Relaxed structures: R3m BaTiO3(11-20) on R-3m NaInS2(10-14)

4 cells of BaTiO3(11-20) on 3 of NaInS2(10-14), with [1-10-1] along [20-2-1]; the film is strained by +0.8% and −1.3% in the plane and +0.7% along its normal. The learned potential PET-MAD placed the film on the substrate, for up to three pairs of terminations. DFT then relaxed up to 6 Å on each side of the interface, with the rest of the substrate held and the rest of the film rigid, and the same atoms of each slab alone.

The interface (28 Ba, 21 In, 21 Na, 84 O, 42 S and 28 Ti atoms), relaxed in r2SCAN+rVV10:
224
Lattice="0 7.9018 0 -11.4229 0 0 0 0 51.84" pbc="T T F"
S -9.515 6.941 6.724
S -5.707 6.941 6.724
S -1.899 6.941 6.724
Na -11.42 4.764 6.885
Na -7.612 4.764 6.885
Na -3.805 4.764 6.885
S -9.521 2.556 7.023
S -5.713 2.556 7.023
S -1.905 2.556 7.023
In -11.42 0.693 7.16
In -7.612 0.693 7.16
In -3.805 0.693 7.16
Na -9.519 6.601 9.633
Na -5.711 6.601 9.633
Na -1.904 6.601 9.633
S -7.615 0.837 9.695
S -3.807 0.837 9.695
S 0 0.837 9.695
In -9.519 2.686 9.673
In -5.711 2.686 9.673
In -1.904 2.686 9.673
S -7.615 4.488 9.764
S -3.808 4.488 9.764
S 0 4.488 9.764
S -9.519 2.686 12.332
S -5.711 2.686 12.332
S -1.904 2.686 12.332
Na -7.615 0.563 12.431
Na -3.808 0.563 12.431
Na 0 0.563 12.431
In -7.615 4.514 12.431
In -3.808 4.514 12.431
In 0 4.514 12.431
S -9.519 6.342 12.529
S -5.711 6.342 12.529
S -1.904 6.342 12.529
S -7.615 4.521 15.072
S -3.808 4.521 15.072
S 0 4.521 15.072
Na -9.519 2.398 15.171
Na -5.711 2.398 15.171
Na -1.904 2.398 15.171
In -9.519 6.348 15.171
In -5.711 6.348 15.171
In -1.904 6.348 15.171
S -7.615 0.275 15.269
S -3.808 0.275 15.269
S 0 0.275 15.269
S -9.519 6.355 17.812
S -5.711 6.355 17.812
S -1.904 6.355 17.812
In -7.615 0.281 17.91
In -3.808 0.281 17.91
In 0 0.281 17.91
Na -7.615 4.232 17.91
Na -3.808 4.232 17.91
Na 0 4.232 17.91
S -9.519 2.109 18.009
S -5.711 2.109 18.009
S -1.904 2.109 18.009
S -3.81 0.288 20.499
S -3.822 3.938 20.528
S -11.399 0.296 20.591
S -7.633 0.306 20.619
In -5.728 2.099 20.646
In -1.879 2.107 20.64
Na -5.745 6.074 20.643
Na -1.877 6.067 20.641
In -9.523 2.123 20.724
S -11.39 3.934 20.777
S -7.634 3.919 20.836
Na -9.513 6.065 20.82
In -3.788 4.08 23.003
Na -3.776 -0.001 23.177
S -1.983 2.188 23.246
S -5.583 2.192 23.301
In -0.103 4.03 23.439
S -5.608 5.79 23.433
S -1.998 5.779 23.435
Na -0.13 0.007 23.471
In -7.557 4.022 23.5
Na -7.501 0.032 23.587
S -9.545 2.196 23.555
S -9.544 5.727 23.773
O -6.884 3.915 25.588
O -6.609 0.022 25.73
O -0.738 0.015 25.707
O -0.667 3.923 25.675
Ba -5.127 5.897 26.628
Ba -10.714 1.95 26.722
Ba -5.128 1.997 26.657
Ba -10.73 5.937 26.748
O -2.355 1.996 26.865
Ti -1.948 3.942 26.935
O -2.316 5.912 26.899
Ti -1.968 7.896 26.949
O -8.06 1.957 27.062
Ti -7.813 3.952 27.097
O -8.028 5.939 27.062
Ti -7.731 7.9 27.076
O -3.792 0.001 28.177
O -9.489 3.957 28.248
O -3.747 3.957 28.212
O -6.497 3.949 28.319
O -0.839 3.94 28.347
O -9.5 7.899 28.271
O -6.535 0.012 28.422
O -0.856 0.015 28.373
O -10.81 2.003 29.723
O -5.077 2.001 29.697
Ba -2.19 1.959 29.727
Ti -10.674 3.894 29.73
Ti -4.906 3.908 29.664
O -10.82 5.943 29.722
O -5.083 5.94 29.702
Ba -2.186 5.91 29.725
Ti -10.666 7.845 29.716
Ti -4.92 7.853 29.656
Ba -7.878 1.956 29.794
Ba -7.876 5.915 29.793
O -9.387 0.005 31.096
O -3.658 0.008 31.064
O -9.39 3.959 31.091
O -3.657 3.96 31.075
O -6.539 0.006 31.199
O -0.824 0.009 31.186
O -6.547 3.956 31.182
O -0.819 3.956 31.173
Ba -10.727 1.954 32.561
O -7.939 2.008 32.563
Ba -5.016 1.954 32.561
O -2.228 2.008 32.563
Ti -7.798 3.885 32.562
Ti -2.087 3.885 32.562
Ba -10.727 5.905 32.561
Ba -5.016 5.905 32.561
O -7.939 5.959 32.563
O -2.228 5.959 32.563
Ti -7.798 7.836 32.562
Ti -2.087 7.836 32.562
O -9.403 0.016 34.011
O -6.548 0.018 33.963
O -3.692 0.016 34.011
O -0.836 0.018 33.963
O -9.403 3.967 34.011
O -6.548 3.969 33.963
O -3.692 3.967 34.011
O -0.836 3.969 33.963
O -10.795 2.008 35.409
Ba -7.872 1.954 35.407
O -5.084 2.008 35.409
Ba -2.16 1.954 35.407
Ti -10.654 3.885 35.408
Ti -4.942 3.885 35.408
Ba -7.872 5.905 35.407
Ba -2.16 5.905 35.407
O -10.795 5.959 35.409
O -5.084 5.959 35.409
Ti -10.654 7.836 35.408
Ti -4.942 7.836 35.408
O -9.404 0.018 36.809
O -3.692 0.018 36.809
O -9.404 3.969 36.809
O -3.692 3.969 36.809
O -6.547 0.016 36.856
O -0.836 0.016 36.856
O -6.547 3.967 36.856
O -0.836 3.967 36.856
Ba -10.727 1.954 38.253
O -7.939 2.008 38.255
Ba -5.016 1.954 38.253
O -2.228 2.008 38.255
Ti -7.798 3.885 38.254
Ti -2.087 3.885 38.254
Ba -10.727 5.905 38.253
Ba -5.016 5.905 38.253
O -7.939 5.959 38.255
O -2.228 5.959 38.255
Ti -7.798 7.836 38.254
Ti -2.087 7.836 38.254
O -9.403 0.016 39.702
O -6.548 0.018 39.655
O -3.692 0.016 39.702
O -0.836 0.018 39.655
O -9.403 3.967 39.702
O -6.548 3.969 39.655
O -3.692 3.967 39.702
O -0.836 3.969 39.655
O -10.804 2.007 41.114
Ba -7.886 1.962 41.064
O -5.093 2.007 41.114
Ba -2.175 1.962 41.064
Ti -10.644 3.903 41.123
Ti -4.933 3.903 41.123
Ba -7.886 5.913 41.064
Ba -2.175 5.913 41.064
O -10.804 5.958 41.114
O -5.093 5.958 41.114
Ti -10.644 7.854 41.123
Ti -4.933 7.854 41.123
O -6.536 0.01 42.452
O -0.825 0.01 42.452
O -6.536 3.961 42.452
O -0.825 3.961 42.452
O -9.47 0.012 42.564
O -3.759 0.012 42.564
O -9.47 3.963 42.564
O -3.759 3.963 42.564
Ti -7.659 3.949 43.868
Ti -1.948 3.949 43.868
Ti -7.659 7.899 43.868
Ti -1.948 7.899 43.868
O -8.06 1.988 43.956
O -2.349 1.988 43.956
O -8.06 5.939 43.956
O -2.349 5.939 43.956
Ba -10.732 1.975 44.056
Ba -5.02 1.975 44.056
Ba -10.732 5.926 44.056
Ba -5.02 5.926 44.056
O -6.451 0.005 45.113
O -0.74 0.005 45.113
O -6.451 3.956 45.113
O -0.74 3.956 45.113

The strained slab of R3m BaTiO3(11-20) alone (28 Ba, 84 O and 28 Ti atoms), relaxed in r2SCAN+rVV10:
140
Lattice="0 7.9018 0 -11.4229 0 0 0 0 33.6" pbc="T T F"
O -6.429 3.947 7.11
O -0.717 3.947 7.11
O -6.429 7.898 7.11
O -0.717 7.898 7.109
Ba -10.741 1.967 8.178
Ba -5.03 1.968 8.178
Ba -10.741 5.919 8.178
Ba -5.03 5.919 8.178
O -8.052 1.974 8.259
O -2.341 1.974 8.258
Ti -7.655 3.945 8.335
Ti -1.943 3.945 8.335
O -8.052 5.925 8.258
O -2.341 5.924 8.258
Ti -7.655 7.896 8.335
Ti -1.943 7.896 8.335
O -9.472 0.001 9.642
O -3.76 0 9.642
O -9.472 3.952 9.642
O -3.761 3.951 9.642
O -6.542 0.001 9.764
O -0.83 0.002 9.764
O -6.542 3.952 9.764
O -0.831 3.953 9.764
O -10.804 1.992 11.092
Ba -7.887 1.959 11.135
O -5.093 1.989 11.092
Ba -2.176 1.96 11.135
Ti -10.642 3.907 11.091
Ti -4.93 3.911 11.091
O -10.804 5.943 11.092
Ba -7.887 5.91 11.135
O -5.092 5.94 11.092
Ba -2.176 5.911 11.135
Ti -10.641 7.858 11.091
Ti -4.93 7.862 11.091
O -9.38 0.006 12.48
O -3.668 0.005 12.48
O -9.38 3.956 12.48
O -3.668 3.956 12.48
O -6.538 0.005 12.578
O -0.826 0.006 12.578
O -6.538 3.956 12.578
O -0.826 3.956 12.578
Ba -10.728 1.953 13.953
O -7.94 2.007 13.955
Ba -5.017 1.953 13.953
O -2.229 2.007 13.955
Ti -7.799 3.885 13.954
Ti -2.088 3.885 13.954
Ba -10.728 5.904 13.953
Ba -5.017 5.904 13.953
O -7.94 5.958 13.955
O -2.229 5.958 13.955
Ti -7.799 7.835 13.954
Ti -2.088 7.835 13.954
O -9.404 0.015 15.402
O -6.549 0.017 15.355
O -3.692 0.015 15.402
O -0.837 0.017 15.355
O -9.404 3.966 15.402
O -6.549 3.968 15.355
O -3.692 3.966 15.402
O -0.837 3.968 15.355
O -10.796 2.007 16.801
Ba -7.873 1.953 16.799
O -5.085 2.007 16.801
Ba -2.161 1.953 16.799
Ti -10.655 3.885 16.8
Ti -4.943 3.885 16.8
Ba -7.873 5.904 16.799
Ba -2.161 5.904 16.799
O -10.796 5.958 16.801
O -5.085 5.958 16.801
Ti -10.655 7.835 16.8
Ti -4.943 7.835 16.8
O -9.405 0.017 18.201
O -6.548 0.015 18.248
O -3.693 0.017 18.201
O -0.837 0.015 18.248
O -9.405 3.968 18.201
O -6.548 3.966 18.248
O -3.693 3.968 18.201
O -0.837 3.966 18.248
Ba -10.728 1.953 19.645
O -7.94 2.007 19.646
Ba -5.017 1.953 19.645
O -2.229 2.007 19.646
Ti -7.799 3.885 19.646
Ti -2.088 3.885 19.646
Ba -10.728 5.904 19.645
Ba -5.017 5.904 19.645
O -7.94 5.958 19.646
O -2.229 5.958 19.646
Ti -7.799 7.835 19.646
Ti -2.088 7.835 19.646
O -6.549 0.017 21.047
O -0.837 0.017 21.047
O -6.549 3.968 21.047
O -0.837 3.968 21.047
O -9.404 0.015 21.094
O -3.692 0.015 21.094
O -9.404 3.966 21.094
O -3.692 3.966 21.094
O -10.805 2.006 22.506
Ba -7.887 1.961 22.455
O -5.093 2.006 22.506
Ba -2.176 1.961 22.455
Ti -10.645 3.902 22.514
Ti -4.933 3.902 22.514
Ba -7.887 5.912 22.455
Ba -2.176 5.912 22.455
O -10.805 5.957 22.506
O -5.093 5.957 22.506
Ti -10.645 7.853 22.514
Ti -4.933 7.853 22.514
O -6.537 0.009 23.843
O -0.826 0.009 23.843
O -6.537 3.96 23.843
O -0.826 3.96 23.843
O -9.471 0.011 23.956
O -3.76 0.011 23.956
O -9.471 3.962 23.956
O -3.76 3.962 23.956
O -8.061 1.987 25.347
O -2.35 1.987 25.347
Ti -7.66 3.948 25.26
Ti -1.949 3.948 25.26
O -8.061 5.938 25.347
O -2.35 5.938 25.347
Ti -7.66 7.899 25.26
Ti -1.949 7.899 25.26
Ba -10.733 1.974 25.448
Ba -5.021 1.974 25.448
Ba -10.733 5.925 25.448
Ba -5.021 5.925 25.448
O -6.452 0.004 26.504
O -0.741 0.004 26.504
O -6.452 3.955 26.504
O -0.741 3.955 26.504
